Relaxed structures from a DFT study of these cases, among others:
- the reaction Zr* + 4 F* → Zr vacancy + ZrF4(g) at a top Zr atom (originally bonded to 6 F) on β-ZrF4(100)
- the reaction Zr* + 4 F* + 3 HCl(g) → Zr vacancy + ZrFCl3(g) + 3 HF(g) at a top Zr atom (originally bonded to 6 F) on β-ZrF4(100)
- the reaction ZrCl2* + F* + HCl(g) → ZrCl3* + HF(g) at a top Zr atom (originally bonded to 6 F) on β-ZrF4(100)
- the reaction ZrCl3* + F* → Zr vacancy + ZrFCl3(g) at a top Zr atom (originally bonded to 6 F) on β-ZrF4(100)
- the etch reaction ZrF4(s) + 3 HCl(g) → ZrFCl3(g) + 3 HF(g) of bulk ZrF4 (C2/c)
- a top Zr atom (originally bonded to 6 F) carrying 3 Cl (the surface has 3 F fewer) on β-ZrF4(100)
- a top Zr atom (originally bonded to 6 F) carrying 2 Cl (the surface has 2 F fewer) on β-ZrF4(100)
- the reaction Zr* + 4 F* + 3 SiCl4(g) → Zr vacancy + ZrFCl3(g) + 3 SiFCl3(g) at a top Zr atom (originally bonded to 6 F) on β-ZrF4(100)

They can include metastable forms and reference structures, such as a clean host or a free molecule. Learned potentials proposed many of the starting structures, and made any amorphous part.

A slab (Cl3F125Zr32), relaxed in r2SCAN+rVV10 with the first 54 atoms held:
160
Lattice="12.5928 0 0 3.1541 12.1914 0 0 0 32.5" pbc="T T F"
F 8.293 0.229 6.013
F 3.203 1.425 6
F 3.574 6.325 6.014
F 11.076 7.521 6
F 10.513 4.226 6.604
F 6.764 6.041 6.618
F 5.794 10.322 6.604
F 14.638 12.137 6.618
F 1.495 4.386 6.896
F 9.369 10.482 6.896
F 5.878 0.895 7.079
F 13.751 6.991 7.079
F 4.005 3.724 7.285
F 11.879 9.819 7.285
Zr 4.113 1.719 7.613
Zr 2.83 5.574 7.57
Zr 11.987 7.815 7.613
Zr 10.704 11.67 7.57
F 10.845 2.102 8.087
F 6.126 8.197 8.088
F 8.74 5.354 8.188
F 4.021 11.45 8.188
F 11.486 5.972 8.32
F 6.767 12.068 8.32
F 4.787 5.819 8.4
F 12.66 11.915 8.4
Zr 11.532 0.152 8.48
Zr 10.416 4.125 8.471
Zr 6.812 6.248 8.48
Zr 5.697 10.221 8.471
F 7.436 0.999 9.049
F 2.662 2.151 9
F 2.717 7.094 9.049
F 10.536 8.247 9.001
F 0.376 1.393 9.327
F 5.309 2.244 9.284
F 8.855 3.015 9.265
F 12.305 3.808 9.312
F 6.688 4.335 9.289
F 8.249 7.488 9.327
F 13.182 8.34 9.285
F 4.135 9.111 9.265
F 7.586 9.904 9.312
F 14.561 10.431 9.289
F 2.225 4.56 9.396
F 10.1 10.656 9.396
F 10.72 0.757 10.428
Zr 7.088 2.545 10.386
Zr 1.327 2.974 10.4
F 10.132 5.055 10.414
F 6.001 6.853 10.428
Zr 2.369 8.641 10.386
Zr 9.201 9.069 10.4
F 5.413 11.15 10.414
F 6.21 0.952 11.427
F 1.83 1.195 11.446
F 8.637 1.644 11.51
F 12.272 2.469 11.541
F 3.088 3.343 11.504
F 5.616 3.489 11.539
F 8.029 4.047 11.47
F 13.414 4.66 11.54
F 14.092 7.072 11.472
F 9.702 7.284 11.451
F 3.927 7.731 11.485
F 10.973 9.414 11.49
F 3.316 10.134 11.473
F 8.653 10.739 11.517
F 7.558 8.555 11.562
F 13.506 9.585 11.568
F 12.21 0.087 12.33
Zr 9.39 5.383 12.341
Zr 4.658 11.488 12.347
Zr 10.608 1.465 12.361
F 10.292 3.489 12.39
F 7.505 6.191 12.363
Zr 5.881 7.566 12.373
F 5.572 9.59 12.397
F 5.114 5.692 12.777
F 11.407 5.692 12.774
F 6.664 11.78 12.761
F 12.965 11.794 12.781
F 4.614 1.788 13.128
F 2.717 5.212 13.125
F 10.555 11.248 13.076
Zr 8.674 12.067 13.132
Zr 4.301 3.821 13.165
Zr 13.422 6.005 13.188
F 12.503 7.891 13.191
Zr 12.181 9.912 13.173
F 1.502 0.682 13.949
F 6.928 1.222 13.943
F 9.331 1.814 14.034
F 11.829 1.864 14.003
F 6.222 3.617 14.033
F 13.129 4.063 13.984
F 8.629 4.305 14.047
F 9.406 6.712 13.964
F 4.559 7.929 13.988
F 10.545 8.896 14.041
F 8.384 10.119 14.024
F 2.699 2.856 14.082
F 2.172 7.37 14.075
F 7.096 7.946 14.07
F 14.1 9.778 14.135
F 3.91 10.464 14.058
F 4.84 0.182 15.045
Zr 0.962 2.338 15.125
Zr 7.78 2.692 15.099
F 4.189 4.646 15.106
Zr 8.871 8.36 15.118
F 11.956 10.692 15.072
F 12.73 6.267 15.166
Zr 3.131 8.884 15.213
F 12.699 0.756 16.197
F 8.23 0.917 16.218
F 2.546 1.45 16.227
F 6.037 2.146 16.171
F 11.992 3.193 16.153
F 8.097 6.705 16.162
F 3.525 7.082 16.241
F 4.939 9.271 16.157
F 9.415 3.211 16.328
F 1.84 3.923 16.254
F 10.515 7.435 16.263
F 13.941 8.409 16.303
F 9.735 9.917 16.251
F 7.222 4.236 16.414
F 7.468 9.057 16.451
F 2.847 10.406 16.697
Zr 4.441 1.082 17.004
Zr 3.346 5.132 17.042
Zr 11.171 11.197 17.035
F 6.716 11.398 17.012
Zr 12.422 7.259 17.098
F 13.251 11.388 17.09
F 4.092 3.178 17.274
F 5.37 5.749 17.257
F 14.15 6.115 17.43
F 11.852 9.25 17.391
F 9.306 12.105 17.352
F 11.707 5.301 17.55
F 10.483 1.466 17.703
Zr 7.312 5.694 17.848
Zr 10.762 3.518 17.876
Zr 15.002 12.088 17.933
F 9.258 5.123 18.021
Zr 6.117 9.57 17.972
F 7.082 7.572 18.47
F 4.686 8.516 18.671
Cl 12.863 2.325 18.808
F 4.297 1.079 18.869
F 3.443 5.111 18.913
F 11.267 11.409 18.893
Cl 4.653 11.508 18.915
F 12.375 7.331 18.976
F 7.334 10.042 19.335
F 6.929 4.699 19.396
F 10.118 3.322 19.631
Cl 14.142 11.515 20.016

A slab (Cl3F125Zr32), relaxed in r2SCAN+rVV10 with the first 54 atoms held:
160
Lattice="12.5928 0 0 3.1541 12.1914 0 0 0 32.5" pbc="T T F"
F 8.293 0.229 6.013
F 3.203 1.425 6
F 3.574 6.325 6.014
F 11.076 7.521 6
F 10.513 4.226 6.604
F 6.764 6.041 6.618
F 5.794 10.322 6.604
F 14.638 12.137 6.618
F 1.495 4.386 6.896
F 9.369 10.482 6.896
F 5.878 0.895 7.079
F 13.751 6.991 7.079
F 4.005 3.724 7.285
F 11.879 9.819 7.285
Zr 4.113 1.719 7.613
Zr 2.83 5.574 7.57
Zr 11.987 7.815 7.613
Zr 10.704 11.67 7.57
F 10.845 2.102 8.087
F 6.126 8.197 8.088
F 8.74 5.354 8.188
F 4.021 11.45 8.188
F 11.486 5.972 8.32
F 6.767 12.068 8.32
F 4.787 5.819 8.4
F 12.66 11.915 8.4
Zr 11.532 0.152 8.48
Zr 10.416 4.125 8.471
Zr 6.812 6.248 8.48
Zr 5.697 10.221 8.471
F 7.436 0.999 9.049
F 2.662 2.151 9
F 2.717 7.094 9.049
F 10.536 8.247 9.001
F 0.376 1.393 9.327
F 5.309 2.244 9.284
F 8.855 3.015 9.265
F 12.305 3.808 9.312
F 6.688 4.335 9.289
F 8.249 7.488 9.327
F 13.182 8.34 9.285
F 4.135 9.111 9.265
F 7.586 9.904 9.312
F 14.561 10.431 9.289
F 2.225 4.56 9.396
F 10.1 10.656 9.396
F 10.72 0.757 10.428
Zr 7.088 2.545 10.386
Zr 1.327 2.974 10.4
F 10.132 5.055 10.414
F 6.001 6.853 10.428
Zr 2.369 8.641 10.386
Zr 9.201 9.069 10.4
F 5.413 11.15 10.414
F 6.197 0.955 11.434
F 14.096 7.033 11.428
F 9.71 7.288 11.442
F 1.828 1.191 11.463
F 8.638 1.643 11.49
F 3.087 3.34 11.502
F 8.03 4.055 11.452
F 3.919 7.746 11.501
F 10.956 9.44 11.505
F 13.502 9.581 11.545
F 3.31 10.161 11.459
F 8.657 10.749 11.522
F 12.281 2.454 11.569
F 5.62 3.463 11.568
F 13.392 4.625 11.56
F 7.565 8.553 11.557
Zr 9.384 5.391 12.333
F 12.208 0.098 12.388
Zr 10.606 1.466 12.368
F 10.29 3.487 12.386
F 7.494 6.19 12.357
Zr 5.891 7.554 12.365
F 5.572 9.576 12.371
Zr 4.661 11.485 12.353
F 5.075 5.679 12.75
F 12.961 11.786 12.731
F 11.392 5.676 12.77
F 6.658 11.775 12.801
F 2.678 5.172 13.15
F 12.488 7.886 13.089
F 10.562 11.267 13.123
Zr 8.686 12.08 13.143
F 4.585 1.785 13.176
Zr 4.28 3.807 13.19
Zr 13.4 5.996 13.156
Zr 12.191 9.918 13.172
F 6.912 1.276 13.931
F 9.408 6.759 13.948
F 1.462 0.644 14.011
F 9.3 1.793 13.979
F 8.6 4.351 13.996
F 2.204 7.37 13.953
F 4.614 7.874 14.007
F 8.395 10.113 13.99
F 3.931 10.399 14.021
F 11.789 1.867 14.114
F 2.614 2.84 14.07
F 6.209 3.672 14.065
F 13.053 4.072 14.116
F 7.101 7.962 14.05
F 10.606 8.929 14.097
F 14.095 9.738 14.078
F 4.9 0.157 15.082
Zr 7.809 2.741 15.099
F 4.138 4.59 15.129
F 12.743 6.382 15.072
Zr 8.864 8.398 15.115
Zr 3.134 8.803 15.133
F 12.05 10.786 15.083
Zr 0.929 2.296 15.194
F 9.584 3.264 16.073
F 8.193 1.009 16.211
F 2.59 1.462 16.227
F 6.005 2.214 16.153
F 8.038 6.748 16.155
F 3.497 7.01 16.201
F 13.98 8.343 16.246
F 4.87 9.241 16.229
F 9.742 10.034 16.213
F 1.828 3.877 16.312
F 10.436 7.585 16.278
F 0.186 0.672 16.376
F 7.464 9.121 16.429
F 2.728 10.402 16.412
F 7.338 4.218 16.501
F 12.112 2.983 16.607
Zr 4.479 1.114 17.017
F 11.479 5.395 16.994
Zr 12.369 7.269 17.029
Zr 11.198 11.27 17.011
F 6.716 11.43 17.028
Zr 3.304 5.118 17.07
F 13.245 11.908 17.129
F 5.351 5.695 17.234
F 11.967 9.34 17.272
F 4.078 3.192 17.361
F 14.058 6.079 17.426
F 9.354 12.17 17.411
Zr 10.63 3.709 17.936
Zr 7.285 5.733 17.873
Zr 6.149 9.615 17.987
Zr 15.092 11.703 17.968
F 9.256 5.384 18.129
F 7.006 7.634 18.43
F 9.013 2.869 18.543
F 4.683 8.679 18.772
F 4.313 1.082 18.883
F 3.405 5.197 18.939
F 12.11 7.243 18.882
F 11.35 11.346 18.877
Cl 4.739 11.645 18.994
Cl 11.544 1.543 19.253
F 7.393 10.077 19.326
Cl 14.327 10.026 19.388
F 11.437 4.423 19.484
F 6.866 4.902 19.5

A slab (Cl3F125Zr32), relaxed in r2SCAN+rVV10 with the first 54 atoms held:
160
Lattice="12.5928 0 0 3.1541 12.1914 0 0 0 32.5" pbc="T T F"
F 8.293 0.229 6.013
F 3.203 1.425 6
F 3.574 6.325 6.014
F 11.076 7.521 6
F 10.513 4.226 6.604
F 6.764 6.041 6.618
F 5.794 10.322 6.604
F 14.638 12.137 6.618
F 1.495 4.386 6.896
F 9.369 10.482 6.896
F 5.878 0.895 7.079
F 13.751 6.991 7.079
F 4.005 3.724 7.285
F 11.879 9.819 7.285
Zr 4.113 1.719 7.613
Zr 2.83 5.574 7.57
Zr 11.987 7.815 7.613
Zr 10.704 11.67 7.57
F 10.845 2.102 8.087
F 6.126 8.197 8.088
F 8.74 5.354 8.188
F 4.021 11.45 8.188
F 11.486 5.972 8.32
F 6.767 12.068 8.32
F 4.787 5.819 8.4
F 12.66 11.915 8.4
Zr 11.532 0.152 8.48
Zr 10.416 4.125 8.471
Zr 6.812 6.248 8.48
Zr 5.697 10.221 8.471
F 7.436 0.999 9.049
F 2.662 2.151 9
F 2.717 7.094 9.049
F 10.536 8.247 9.001
F 0.376 1.393 9.327
F 5.309 2.244 9.284
F 8.855 3.015 9.265
F 12.305 3.808 9.312
F 6.688 4.335 9.289
F 8.249 7.488 9.327
F 13.182 8.34 9.285
F 4.135 9.111 9.265
F 7.586 9.904 9.312
F 14.561 10.431 9.289
F 2.225 4.56 9.396
F 10.1 10.656 9.396
F 10.72 0.757 10.428
Zr 7.088 2.545 10.386
Zr 1.327 2.974 10.4
F 10.132 5.055 10.414
F 6.001 6.853 10.428
Zr 2.369 8.641 10.386
Zr 9.201 9.069 10.4
F 5.413 11.15 10.414
F 6.222 0.956 11.449
F 14.056 7.068 11.434
F 1.825 1.195 11.472
F 8.647 1.644 11.487
F 3.084 3.336 11.506
F 5.62 3.49 11.546
F 8.035 4.041 11.466
F 13.403 4.674 11.493
F 9.714 7.286 11.451
F 3.915 7.728 11.493
F 10.976 9.447 11.472
F 3.311 10.144 11.464
F 8.652 10.744 11.536
F 12.281 2.465 11.57
F 7.573 8.551 11.575
F 13.492 9.563 11.559
F 12.205 0.089 12.348
Zr 9.388 5.378 12.346
F 7.504 6.185 12.343
Zr 4.652 11.486 12.343
Zr 10.603 1.458 12.367
F 10.299 3.482 12.409
Zr 5.89 7.56 12.367
F 5.578 9.58 12.364
F 12.952 11.782 12.745
F 5.113 5.686 12.768
F 11.405 5.685 12.776
F 6.635 11.789 12.794
F 4.609 1.782 13.121
F 2.713 5.191 13.119
Zr 13.421 6.004 13.144
F 10.554 11.275 13.124
Zr 4.31 3.819 13.17
F 12.472 7.891 13.231
Zr 12.169 9.916 13.179
Zr 8.659 12.066 13.156
F 13.161 3.998 13.865
F 2.212 7.397 13.912
F 10.453 8.954 13.927
F 1.428 0.666 14.026
F 6.879 1.208 14.003
F 9.274 1.762 13.977
F 8.604 4.292 14.029
F 9.387 6.707 13.961
F 4.606 7.906 13.989
F 14.111 9.793 14.036
F 8.32 10.145 14.044
F 3.94 10.436 14.017
F 11.79 1.811 14.097
F 2.711 2.832 14.084
F 6.21 3.611 14.066
F 7.104 7.908 14.085
F 4.788 0.184 15.081
Zr 0.965 2.389 15.098
Zr 7.788 2.671 15.12
F 4.18 4.641 15.107
F 12.854 6.197 15.116
Zr 8.87 8.38 15.105
Zr 3.098 8.85 15.116
F 12.012 10.643 15.14
F 12.025 3.485 15.997
F 10.622 7.626 16.044
F 13.902 8.343 16.139
F 8.238 0.873 16.249
F 2.545 1.455 16.197
F 6.042 2.158 16.225
F 9.515 3.081 16.159
F 3.465 7.039 16.186
F 4.832 9.253 16.186
F 9.721 9.955 16.246
F 1.861 3.927 16.251
F 8.258 6.725 16.278
F 7.422 9.082 16.435
F 15.25 10.414 16.419
F 7.34 4.218 16.465
Zr 4.418 1.087 17.031
Zr 3.355 5.151 17.049
F 11.279 5.512 17.114
Zr 12.396 7.24 17.063
Zr 11.149 11.186 17.105
Cl 12.441 1.164 17.18
F 5.437 5.746 17.193
F 6.607 11.433 17.176
F 4.076 3.196 17.297
F 11.919 9.264 17.396
F 9.277 12.108 17.376
F 14.08 6.071 17.471
F 13.185 11.565 17.559
Zr 10.86 3.551 17.74
Zr 7.345 5.682 17.905
Zr 6.064 9.49 17.974
F 9.199 4.856 18.276
F 4.409 10.793 18.443
Zr 14.986 11.08 18.428
F 7.242 7.596 18.484
F 4.79 8.212 18.604
F 9.841 2.255 18.69
F 4.278 1.127 18.897
F 3.508 5.213 18.911
F 12.013 7.15 18.904
F 12.27 3.774 18.976
F 11.047 11.174 18.979
Cl 14.44 8.958 19.231
F 6.768 4.864 19.49
F 6.968 10.086 19.512
Cl 11.684 0.145 20.372

A slab (Cl3F125Zr32), relaxed in r2SCAN+rVV10 with the first 54 atoms held:
160
Lattice="12.5928 0 0 3.1541 12.1914 0 0 0 32.5" pbc="T T F"
F 8.293 0.229 6.013
F 3.203 1.425 6
F 3.574 6.325 6.014
F 11.076 7.521 6
F 10.513 4.226 6.604
F 6.764 6.041 6.618
F 5.794 10.322 6.604
F 14.638 12.137 6.618
F 1.495 4.386 6.896
F 9.369 10.482 6.896
F 5.878 0.895 7.079
F 13.751 6.991 7.079
F 4.005 3.724 7.285
F 11.879 9.819 7.285
Zr 4.113 1.719 7.613
Zr 2.83 5.574 7.57
Zr 11.987 7.815 7.613
Zr 10.704 11.67 7.57
F 10.845 2.102 8.087
F 6.126 8.197 8.088
F 8.74 5.354 8.188
F 4.021 11.45 8.188
F 11.486 5.972 8.32
F 6.767 12.068 8.32
F 4.787 5.819 8.4
F 12.66 11.915 8.4
Zr 11.532 0.152 8.48
Zr 10.416 4.125 8.471
Zr 6.812 6.248 8.48
Zr 5.697 10.221 8.471
F 7.436 0.999 9.049
F 2.662 2.151 9
F 2.717 7.094 9.049
F 10.536 8.247 9.001
F 0.376 1.393 9.327
F 5.309 2.244 9.284
F 8.855 3.015 9.265
F 12.305 3.808 9.312
F 6.688 4.335 9.289
F 8.249 7.488 9.327
F 13.182 8.34 9.285
F 4.135 9.111 9.265
F 7.586 9.904 9.312
F 14.561 10.431 9.289
F 2.225 4.56 9.396
F 10.1 10.656 9.396
F 10.72 0.757 10.428
Zr 7.088 2.545 10.386
Zr 1.327 2.974 10.4
F 10.132 5.055 10.414
F 6.001 6.853 10.428
Zr 2.369 8.641 10.386
Zr 9.201 9.069 10.4
F 5.413 11.15 10.414
F 9.708 7.29 11.446
F 6.21 0.963 11.461
F 1.828 1.192 11.457
F 8.641 1.646 11.492
F 3.101 3.336 11.477
F 8.026 4.057 11.467
F 14.087 7.051 11.453
F 3.919 7.739 11.491
F 10.979 9.445 11.466
F 13.496 9.586 11.531
F 3.307 10.152 11.469
F 12.28 2.453 11.562
F 5.624 3.474 11.555
F 13.391 4.629 11.557
F 7.563 8.55 11.554
F 8.679 10.737 11.554
Zr 9.384 5.391 12.339
Zr 4.665 11.484 12.346
F 12.212 0.097 12.388
Zr 10.607 1.469 12.372
F 10.294 3.491 12.375
F 7.492 6.192 12.384
Zr 5.886 7.558 12.364
F 5.573 9.579 12.364
F 5.087 5.682 12.752
F 11.392 5.686 12.761
F 6.67 11.786 12.776
F 12.967 11.79 12.753
F 2.687 5.175 13.112
F 12.495 7.89 13.144
Zr 12.181 9.913 13.143
F 10.57 11.288 13.124
F 4.606 1.793 13.178
Zr 4.29 3.811 13.166
Zr 13.398 5.982 13.171
Zr 8.686 12.09 13.177
F 1.492 0.632 13.988
F 6.894 1.256 14.028
F 9.295 1.815 13.989
F 2.607 2.826 13.995
F 8.666 4.338 14.046
F 9.394 6.746 13.951
F 2.182 7.324 14.014
F 4.58 7.876 13.983
F 7.087 8.019 14.049
F 10.511 8.931 13.958
F 14.139 9.734 14.023
F 8.353 10.173 14.049
F 3.965 10.409 14.044
F 11.807 1.897 14.084
F 6.237 3.663 14.062
F 13.068 4.075 14.102
F 4.829 0.205 15.121
Zr 7.821 2.764 15.145
F 4.125 4.55 15.092
F 12.69 6.335 15.093
Zr 8.868 8.407 15.1
Zr 3.106 8.821 15.12
F 12.06 10.653 15.067
Zr 0.974 2.281 15.159
F 7.995 6.8 16.109
F 12.715 0.663 16.235
F 8.231 0.973 16.223
F 2.627 1.451 16.19
F 6.052 2.273 16.247
F 9.599 3.112 16.23
F 3.488 7.045 16.239
F 10.476 7.619 16.191
F 13.934 8.361 16.222
F 4.9 9.151 16.199
F 9.807 10.029 16.166
F 1.882 3.861 16.261
F 7.459 4.288 16.498
F 7.548 9.201 16.519
F 2.761 10.356 16.462
F 12.177 3.029 16.572
F 11.279 5.454 17.027
Zr 12.364 7.274 17.025
Zr 11.251 11.245 17.01
F 13.32 11.68 17.04
Zr 4.508 1.163 17.056
Zr 3.344 5.127 17.053
F 5.376 5.543 17.102
F 6.633 11.497 17.202
F 4.051 3.182 17.424
F 14.028 6.043 17.354
F 11.958 9.301 17.377
F 9.352 12.147 17.352
Zr 10.783 3.686 17.921
Zr 7.31 5.859 17.941
Zr 6.098 9.653 17.883
Zr 15.189 11.781 18
F 6.057 7.652 18.203
F 9.073 4.616 18.424
F 4.35 10.512 18.385
F 8.534 7.157 18.636
F 4.427 1.076 18.925
F 3.425 5.337 18.912
F 12.167 7.152 18.883
F 11.304 11.365 18.878
Cl 10.267 1.514 18.95
Cl 0.927 1.138 19.057
F 11.936 4.159 19.322
F 6.616 5.036 19.486
F 6.996 9.913 19.508
Cl 14.29 10.419 19.676
